Relaxed structures: Pd7AlGe2

Films of Pd7AlGe2 with (100) faces were cut to different thicknesses. Each has the bulk's composition, and bare surfaces. Indices refer to the conventional cell of the ordered crystal (I4/mmm). The in-plane lattice was held at the bulk's, and all atoms relaxed.

Pd7AlGe2 (I4/mmm), relaxed in r2SCAN+D3(BJ)-ATM:
{"group": "I4/mmm", "cell": {"a": 3.989, "c": 19.428}, "sites": [["Al", "2b", 0, 0, 0.5], ["Ge", "4e", 0, 0, 0.1713], ["Pd", "2a", 0, 0, 0], ["Pd", "4d", 0, 0.5, 0.25], ["Pd", "8g", 0, 0.5, 0.0959]]}

The (100) surface of Pd7AlGe2 (I4/mmm), 4.0 Å film, relaxed in r2SCAN:
20
Lattice="19.4915 0 0 0 4.0007 0 0 0 14.9888" pbc="T T F"
Pd 9.746 2 5.905
Pd 7.662 0 6.194
Pd 11.83 0 6.194
Ge 6.283 2 6.367
Ge 13.208 2 6.367
Pd 4.822 0 6.534
Pd 14.669 0 6.534
Pd 1.562 0 6.884
Pd 17.929 0 6.884
Al 0 2 7.431
Al 9.746 0 7.558
Pd 8.184 2 8.105
Pd 11.308 2 8.105
Pd 4.924 2 8.455
Pd 14.568 2 8.455
Ge 3.463 0 8.622
Ge 16.029 0 8.622
Pd 2.084 2 8.795
Pd 17.407 2 8.795
Pd 0 0 9.084

The (100) surface of Pd7AlGe2 (I4/mmm), 4.0 Å film, relaxed in PBEsol:
20
Lattice="19.3711 0 0 0 3.9776 0 0 0 14.9888" pbc="T T F"
Pd 9.686 1.989 5.988
Pd 7.633 0 6.238
Pd 11.738 0 6.238
Ge 6.253 1.989 6.37
Ge 13.118 1.989 6.37
Pd 4.797 0 6.54
Pd 14.575 0 6.54
Pd 1.59 0 6.845
Pd 17.781 0 6.845
Al 0 1.989 7.335
Al 9.686 0 7.654
Pd 8.095 1.989 8.144
Pd 11.276 1.989 8.144
Pd 4.889 1.989 8.449
Pd 14.482 1.989 8.449
Ge 3.432 0 8.619
Ge 15.939 0 8.619
Pd 2.052 1.989 8.751
Pd 17.319 1.989 8.751
Pd 0 0 9.001

The (100) surface of Pd7AlGe2 (I4/mmm), 4.0 Å film, relaxed in r2SCAN+D3(BJ)-ATM:
20
Lattice="19.4279 0 0 0 3.9889 0 0 0 14.9888" pbc="T T F"
Pd 9.714 1.994 5.93
Pd 7.631 0 6.21
Pd 11.797 0 6.21
Ge 6.251 1.994 6.355
Ge 13.177 1.994 6.355
Pd 4.782 0 6.527
Pd 14.646 0 6.527
Pd 1.577 0 6.868
Pd 17.85 0 6.868
Al 0 1.994 7.406
Al 9.714 0 7.583
Pd 8.137 1.994 8.12
Pd 11.291 1.994 8.12
Pd 4.932 1.994 8.462
Pd 14.496 1.994 8.462
Ge 3.463 0 8.634
Ge 15.965 0 8.634
Pd 2.083 1.994 8.779
Pd 17.345 1.994 8.779
Pd 0 0 9.058

The (100) surface of Pd7AlGe2 (I4/mmm), 6.0 Å film, relaxed in r2SCAN:
30
Lattice="19.4915 0 0 0 4.0007 0 0 0 16.9776" pbc="T T F"
Ge 6.386 2 6.413
Ge 13.105 2 6.413
Pd 1.696 0 6.467
Pd 17.795 0 6.467
Pd 4.935 0 6.559
Pd 7.81 0 6.597
Pd 11.682 0 6.597
Pd 14.556 0 6.559
Pd 9.746 2 6.63
Al 0 2 6.749
Pd 0 0 8.489
Ge 3.35 0 8.489
Al 9.746 0 8.489
Ge 16.142 0 8.489
Pd 1.948 2 8.489
Pd 4.854 2 8.489
Pd 7.775 2 8.489
Pd 11.716 2 8.489
Pd 14.637 2 8.489
Pd 17.543 2 8.489
Al 0 2 10.228
Pd 9.746 2 10.348
Pd 4.935 0 10.419
Pd 7.81 0 10.381
Pd 11.682 0 10.381
Pd 14.556 0 10.419
Pd 1.696 0 10.511
Pd 17.795 0 10.511
Ge 6.386 2 10.565
Ge 13.105 2 10.565

The (100) surface of Pd7AlGe2 (I4/mmm), 6.0 Å film, relaxed in PBEsol:
30
Lattice="19.3711 0 0 0 3.9776 0 0 0 16.9776" pbc="T T F"
Ge 6.35 1.989 6.411
Ge 13.021 1.989 6.411
Pd 1.72 0 6.494
Pd 17.651 0 6.494
Pd 4.906 0 6.567
Pd 7.77 0 6.61
Pd 11.601 0 6.61
Pd 14.465 0 6.567
Pd 9.686 1.989 6.646
Al 0 1.989 6.747
Pd 0 0 8.489
Ge 3.335 0 8.489
Al 9.686 0 8.489
Ge 16.036 0 8.489
Pd 1.934 1.989 8.489
Pd 4.833 1.989 8.489
Pd 7.72 1.989 8.489
Pd 11.651 1.989 8.489
Pd 14.539 1.989 8.489
Pd 17.437 1.989 8.489
Al 0 1.989 10.231
Pd 9.686 1.989 10.331
Pd 4.906 0 10.41
Pd 7.77 0 10.368
Pd 11.601 0 10.368
Pd 14.465 0 10.41
Pd 1.72 0 10.483
Pd 17.651 0 10.483
Ge 6.35 1.989 10.566
Ge 13.021 1.989 10.566

The (100) surface of Pd7AlGe2 (I4/mmm), 6.0 Å film, relaxed in r2SCAN+D3(BJ)-ATM:
30
Lattice="19.4279 0 0 0 3.9889 0 0 0 16.9776" pbc="T T F"
Ge 6.36 1.994 6.412
Ge 13.068 1.994 6.412
Pd 1.698 0 6.467
Pd 17.73 0 6.467
Pd 4.906 0 6.555
Pd 7.782 0 6.599
Pd 11.646 0 6.599
Pd 14.522 0 6.555
Pd 9.714 1.994 6.632
Al 0 1.994 6.744
Pd 0 0 8.489
Ge 3.337 0 8.489
Al 9.714 0 8.489
Ge 16.091 0 8.489
Pd 1.94 1.994 8.489
Pd 4.839 1.994 8.489
Pd 7.748 1.994 8.489
Pd 11.68 1.994 8.489
Pd 14.589 1.994 8.489
Pd 17.488 1.994 8.489
Al 0 1.994 10.233
Pd 9.714 1.994 10.345
Pd 4.906 0 10.422
Pd 7.782 0 10.379
Pd 11.646 0 10.379
Pd 14.522 0 10.422
Pd 1.698 0 10.51
Pd 17.73 0 10.51
Ge 6.36 1.994 10.565
Ge 13.068 1.994 10.565

The (100) surface of Pd7AlGe2 (I4/mmm), 8.0 Å film, relaxed in r2SCAN:
40
Lattice="19.4915 0 0 0 4.0007 0 0 0 18.9663" pbc="T T F"
Ge 6.349 2 6.283
Ge 13.142 2 6.283
Pd 4.949 0 6.549
Pd 7.78 0 6.471
Pd 11.711 0 6.471
Pd 14.543 0 6.549
Pd 1.552 0 6.636
Pd 17.94 0 6.636
Pd 9.746 2 6.63
Al 0 2 7.014
Al 9.746 0 8.288
Ge 3.351 0 8.42
Ge 16.14 0 8.42
Pd 7.671 2 8.384
Pd 11.821 2 8.384
Pd 4.832 2 8.489
Pd 14.66 2 8.489
Pd 1.922 2 8.67
Pd 17.569 2 8.67
Pd 0 0 8.864
Pd 9.746 2 10.103
Pd 7.823 0 10.297
Pd 11.668 0 10.297
Pd 4.914 0 10.477
Pd 14.577 0 10.477
Ge 6.394 2 10.546
Ge 13.097 2 10.546
Pd 2.075 0 10.583
Pd 17.416 0 10.583
Al 0 2 10.678
Al 9.746 0 11.952
Pd 0 0 12.336
Pd 8.194 2 12.33
Pd 11.298 2 12.33
Pd 4.797 2 12.418
Pd 14.694 2 12.418
Pd 1.966 2 12.495
Pd 17.526 2 12.495
Ge 3.397 0 12.683
Ge 16.095 0 12.683

The (100) surface of Pd7AlGe2 (I4/mmm), 8.0 Å film, relaxed in PBEsol:
40
Lattice="19.3711 0 0 0 3.9776 0 0 0 18.9663" pbc="T T F"
Ge 6.334 1.989 6.287
Ge 13.037 1.989 6.287
Pd 7.757 0 6.499
Pd 11.614 0 6.499
Pd 1.558 0 6.647
Pd 4.945 0 6.573
Pd 14.426 0 6.573
Pd 17.813 0 6.647
Pd 9.686 1.989 6.651
Al 0 1.989 7
Al 9.686 0 8.325
Ge 3.338 0 8.418
Ge 16.033 0 8.418
Pd 7.626 1.989 8.4
Pd 11.745 1.989 8.4
Pd 4.814 1.989 8.495
Pd 14.557 1.989 8.495
Pd 1.915 1.989 8.666
Pd 17.457 1.989 8.666
Pd 0 0 8.846
Pd 9.686 1.989 10.12
Pd 7.771 0 10.3
Pd 11.6 0 10.3
Pd 4.872 0 10.472
Pd 14.499 0 10.472
Ge 6.348 1.989 10.549
Ge 13.023 1.989 10.549
Pd 2.059 0 10.566
Pd 17.312 0 10.566
Al 0 1.989 10.641
Al 9.686 0 11.966
Pd 0 0 12.315
Pd 8.128 1.989 12.319
Pd 11.244 1.989 12.319
Pd 4.74 1.989 12.393
Pd 14.631 1.989 12.393
Pd 1.929 1.989 12.467
Pd 17.442 1.989 12.467
Ge 3.352 0 12.679
Ge 16.019 0 12.679

The (100) surface of Pd7AlGe2 (I4/mmm), 8.0 Å film, relaxed in r2SCAN+D3(BJ)-ATM:
40
Lattice="19.4279 0 0 0 3.9889 0 0 0 18.9663" pbc="T T F"
Ge 6.318 1.994 6.282
Ge 13.109 1.994 6.282
Pd 4.915 0 6.549
Pd 7.749 0 6.471
Pd 11.679 0 6.471
Pd 14.513 0 6.549
Pd 1.555 0 6.642
Pd 17.873 0 6.642
Pd 9.714 1.994 6.624
Al 0 1.994 7.019
Al 9.714 0 8.283
Ge 3.339 0 8.431
Ge 16.089 0 8.431
Pd 7.647 1.994 8.378
Pd 11.781 1.994 8.378
Pd 4.815 1.994 8.491
Pd 14.613 1.994 8.491
Pd 1.914 1.994 8.68
Pd 17.514 1.994 8.68
Pd 0 0 8.866
Pd 9.714 1.994 10.1
Pd 7.8 0 10.286
Pd 11.628 0 10.286
Pd 4.899 0 10.475
Pd 14.529 0 10.475
Ge 6.375 1.994 10.535
Ge 13.053 1.994 10.535
Pd 2.067 0 10.588
Pd 17.361 0 10.588
Al 0 1.994 10.683
Al 9.714 0 11.948
Pd 0 0 12.342
Pd 8.159 1.994 12.324
Pd 11.269 1.994 12.324
Pd 4.799 1.994 12.417
Pd 14.629 1.994 12.417
Pd 1.965 1.994 12.495
Pd 17.463 1.994 12.495
Ge 3.396 0 12.684
Ge 16.032 0 12.684
